Relaxed surfaces of WB (Pnma)

Miller indices refer to the conventional cell with roughly a = 6.0 Å, b = 3.1 Å, c = 4.5 Å. A slab's termination, or an adsorbate's site, needn't be the most stable one. Unless it was free, the lattice is the bulk crystal's, which may come from another functional.

A (210) slab (20 B and 20 W atoms), relaxed in r2SCAN:
40
Lattice="4.4998 0 0 0 8.5937 0 0 0 24.1179" pbc="T T F"
B 3.95 1.866 7.393
B 2.8 6.162 7.393
B 0.521 0.476 7.627
B 1.729 4.773 7.627
W 3.936 4.156 7.749
W 2.814 8.453 7.749
W 1.681 2.442 8.021
W 0.569 6.739 8.021
B 2.728 3.853 9.559
B 4.022 8.15 9.559
W 3.966 1.853 9.748
W 2.783 6.15 9.748
W 1.699 0.157 10.103
W 0.551 4.454 10.103
B 1.761 2.465 10.268
B 0.488 6.762 10.268
B 2.729 1.596 11.683
B 4.021 5.893 11.683
W 2.814 3.905 11.823
W 3.935 8.201 11.823
W 0.565 2.202 12.295
W 1.685 6.499 12.295
B 1.771 0.213 12.435
B 0.479 4.51 12.435
B 4.011 3.642 13.85
B 2.738 7.938 13.85
W 2.8 1.652 14.015
W 3.949 5.949 14.015
W 1.717 4.253 14.37
W 0.533 8.55 14.37
B 0.478 2.254 14.559
B 1.772 6.55 14.559
W 3.931 3.664 16.097
W 2.819 7.961 16.097
W 1.686 1.95 16.369
W 0.564 6.247 16.369
B 3.979 1.334 16.491
B 2.771 5.631 16.491
B 1.7 4.241 16.725
B 0.55 8.537 16.725

A (102) slab (20 B and 20 W atoms), relaxed in r2SCAN:
40
Lattice="3.0724 0 0 0 12.8305 0 0 0 24.2737" pbc="T T F"
B 0.768 0.666 7.623
B 0.768 3.853 7.588
B 2.304 4.493 7.648
W 0.768 6.127 7.915
W 0.768 9.56 7.935
W 2.304 2.194 8.118
W 2.304 11.968 8.065
B 2.304 7.895 8.321
B 0.768 7.888 9.426
B 0.768 11.151 9.597
W 0.768 3.998 9.89
W 0.768 0.672 9.966
W 2.304 6.28 10.173
W 2.304 9.519 10.198
B 2.304 11.855 10.336
B 2.304 2.364 10.515
B 0.768 2.341 11.588
B 0.768 5.609 11.773
W 0.768 11.192 11.949
W 0.768 7.966 11.993
W 2.304 0.746 12.325
W 2.304 3.973 12.281
B 2.304 6.329 12.501
B 2.304 9.597 12.686
B 0.768 9.575 13.759
B 0.768 0.084 13.938
W 0.768 2.42 14.075
W 0.768 5.659 14.1
W 2.304 11.266 14.307
W 2.304 7.94 14.384
B 2.304 0.787 14.677
B 2.304 4.051 14.847
B 0.768 4.044 15.952
W 0.768 9.744 16.156
W 0.768 12.801 16.209
W 2.304 2.379 16.339
W 2.304 5.811 16.359
B 0.768 7.446 16.626
B 2.304 8.086 16.685
B 2.304 11.272 16.65

A (001) slab (12 B and 12 W atoms), relaxed in r2SCAN:
24
Lattice="3.0724 0 0 0 6.0078 0 0 0 26.9776" pbc="T T F"
B 2.304 0.26 7.399
W 0.768 1.93 7.51
B 0.768 5.712 7.849
W 2.304 4.137 8.408
W 2.304 1.076 9.603
B 0.768 2.813 9.64
B 2.304 3.22 10.599
W 0.768 4.951 10.637
W 0.768 1.903 11.843
B 2.304 0.187 11.921
W 2.304 4.066 12.853
B 0.768 5.793 12.851
W 2.304 1.062 14.125
B 0.768 2.789 14.127
B 2.304 3.191 15.056
W 0.768 4.907 15.134
W 0.768 1.947 16.341
B 2.304 0.216 16.379
B 0.768 5.816 17.337
W 2.304 4.08 17.374
W 2.304 1.133 18.57
B 0.768 2.708 19.128
W 0.768 4.934 19.467
B 2.304 3.263 19.579

A (211) slab (24 B and 24 W atoms), relaxed in r2SCAN:
48
Lattice="5.4486 0 0 -1.9837 7.8642 0 0 0 25.5222" pbc="T T F"
B 0.853 2.472 7.499
W 0.076 0.368 7.645
B 4.552 2.462 7.686
B -0.152 6.74 7.787
W 2.665 3.793 8.022
B 3.734 5.919 7.981
W 2.712 1.047 8.075
W -0.033 4.454 8.48
W 1.721 6.462 9.171
B 4.523 0.752 9.515
B 3.539 5.052 9.693
W 0.946 2.129 9.858
W -1.012 7.153 9.933
B 1.898 4.258 10.011
B 2.9 0.594 10.271
W 3.704 2.765 10.386
W -0.016 4.789 11.197
B 0.84 6.939 11.351
B 1.826 3.363 11.643
W 4.702 0.451 11.786
W 2.721 5.475 11.793
B 0.17 2.575 11.96
B -0.805 6.788 12.226
W 1.983 1.086 12.337
W 3.717 3.182 13.185
B -0.927 5.344 13.296
B 0.081 1.692 13.562
W 0.998 3.816 13.736
W 0.995 6.656 13.729
B 3.873 0.904 13.879
B 2.876 5.193 14.171
W -1.716 7.343 14.326
W 1.995 1.502 15.136
B 2.8 3.673 15.251
B 3.802 0.01 15.511
W -0.721 4.979 15.589
W 4.753 2.139 15.664
B 0.178 7.08 15.829
B 1.177 3.515 16.007
W 1.995 5.669 16.351
W -1.7 7.677 17.042
W 2.988 3.22 17.447
W 3.035 0.474 17.501
B -0.017 6.213 17.541
B 3.868 5.392 17.735
B 1.148 1.806 17.836
W 0.175 3.899 17.878
B 4.847 1.795 18.024
